Relaxed structures from a DFT study of Al on Hf's site next to N on O's site in HfO2 (P21/c); on the O site with 3 Hf at a mean 2.08 Å

They can include metastable forms, forms that only their symmetry keeps from distorting, and reference structures, such as a clean host or a free molecule. Many lattices were held, and may come from another functional. Learned potentials proposed many of the starting structures, and made any amorphous part.

A supercell with the defect (1 Al, 47 Hf, 1 N and 95 O atoms, charge +3, net moment 1 μB), relaxed in HSE06:
144
Lattice="-4.2489 10.3633 -5.2169 4.2489 10.3633 5.2169 11.0918 -5.1816 -5.2374" pbc="T T T"
Al 6.835 5.222 -9.06
O 6.143 6.502 -7.925
O 6.636 3.898 -7.756
O 6.63 9.038 -7.738
O 8.734 6.259 -7.363
O 8.469 11.218 -7.054
O 8.486 0.883 -7.034
O 3.353 6.025 -7.04
Hf 5.064 10.17 -6.769
Hf 5.048 4.964 -6.707
Hf 2.23 7.575 -6.353
Hf 7.301 2.406 -6.346
Hf 7.237 7.626 -6.298
O 9.009 3.587 -6.135
O 9.038 -1.726 -6.048
O 3.897 3.446 -6.04
O 3.931 8.636 -6.043
O 8.989 8.662 -6.022
O -1.274 8.786 -5.835
O 5.747 1.266 -5.356
O 10.849 1.255 -5.366
O 0.63 6.444 -5.353
O 10.831 -3.955 -5.286
O 5.728 6.441 -5.33
O 10.892 6.447 -5.32
O 0.634 11.637 -5.325
O 5.71 11.6 -5.343
O 10.878 11.619 -5.335
O 6.208 3.921 -5.125
O 1.14 9.093 -5.14
O 6.229 9.068 -5.123
O 8.127 6.763 -4.608
O 8.056 1.755 -4.478
O 2.925 6.88 -4.436
O 2.933 12.088 -4.42
O 8 12.059 -4.443
O -2.05 11.976 -4.262
Hf 4.654 2.773 -4.151
Hf 9.762 2.805 -4.162
Hf -0.345 7.819 -4.243
Hf 9.75 7.998 -4.156
Hf 9.697 13.079 -4.177
Hf 9.736 -2.342 -4.148
Hf 4.628 7.965 -4.125
Hf -0.311 13.249 -4.089
Hf 4.66 13.177 -4.147
Hf 6.869 0.236 -3.733
Hf 11.998 0.199 -3.708
Hf 1.811 5.347 -3.691
Hf 6.875 5.384 -3.711
Hf 12.007 5.414 -3.675
Hf 1.776 10.594 -3.723
Hf 6.838 10.559 -3.689
Hf 11.991 10.577 -3.691
Hf 6.881 15.765 -3.734
O 8.703 14.771 -3.513
O 8.588 -0.832 -3.446
O 3.482 4.258 -3.38
O 8.585 4.286 -3.428
O 8.546 9.438 -3.403
O 3.437 9.463 -3.408
N -2.513 11.095 -3.426
O 3.475 14.678 -3.396
O 10.416 1.345 -2.759
O 5.302 1.327 -2.736
O 0.252 6.47 -2.731
O 5.298 6.495 -2.725
O 10.423 6.535 -2.74
O 0.219 11.711 -2.713
O 5.279 11.685 -2.722
O 10.417 11.708 -2.736
O 5.322 16.884 -2.738
O 0.382 9.041 -2.619
O 5.793 -1.319 -2.521
O 0.683 3.806 -2.489
O 5.796 3.841 -2.5
O 10.892 3.853 -2.537
O 5.756 9.019 -2.508
O 10.9 9.054 -2.519
O 0.713 14.238 -2.482
O 5.806 14.202 -2.527
O 7.65 6.111 -1.882
O 2.505 0.908 -1.793
O 7.618 0.893 -1.844
O 2.52 6.016 -1.8
O 12.717 6.044 -1.808
O 2.459 11.189 -1.793
O 7.613 11.243 -1.848
O 2.54 16.498 -1.779
Hf 9.334 4.977 -1.554
Hf 4.24 15.32 -1.562
Hf 4.223 -0.196 -1.522
Hf 4.229 4.939 -1.51
Hf -0.903 4.965 -1.531
Hf 4.203 10.14 -1.517
Hf 9.32 10.147 -1.537
Hf -0.902 15.334 -1.519
Hf -0.758 10.191 -1.386
Hf 1.287 2.372 -1.104
Hf 6.463 2.383 -1.106
Hf 11.522 2.369 -1.127
Hf 1.344 7.502 -1.081
Hf 6.441 7.558 -1.092
Hf 11.541 7.574 -1.101
Hf 6.428 12.717 -1.094
Hf 1.372 12.764 -1.065
Hf 1.317 17.965 -1.042
O 13.249 3.401 -0.868
O 8.156 3.486 -0.801
O 3.013 8.629 -0.819
O 8.13 8.685 -0.776
O 3.068 13.828 -0.809
O 3.025 3.417 -0.714
O 4.879 6.44 -0.109
O 9.992 6.439 -0.132
O 4.86 11.619 -0.104
O 0.26 3.893 0.125
O 10.478 3.919 0.086
O 5.391 3.957 0.117
O 0.268 9.112 0.095
O 5.329 9.105 0.118
O 10.462 9.116 0.088
O 0.224 14.283 0.118
O 5.366 14.296 0.099
O 0.116 19.479 0.134
O 2.07 6.875 0.773
O 7.208 6.892 0.77
O 12.277 6.941 0.795
O 7.192 12.043 0.779
O 2.08 12.107 0.821
O 2.055 17.372 0.891
Hf 3.789 7.975 1.079
Hf 8.907 8 1.075
Hf 3.803 13.166 1.083
Hf 6.036 5.454 1.546
Hf 6.005 10.569 1.541
O 2.624 4.276 1.829
O 2.613 9.489 1.796
O 2.64 14.713 1.785
O 7.685 9.439 1.879
O 4.444 6.523 2.51
O 4.431 11.688 2.522
O 4.917 9.027 2.746
Hf 3.322 10.117 3.673
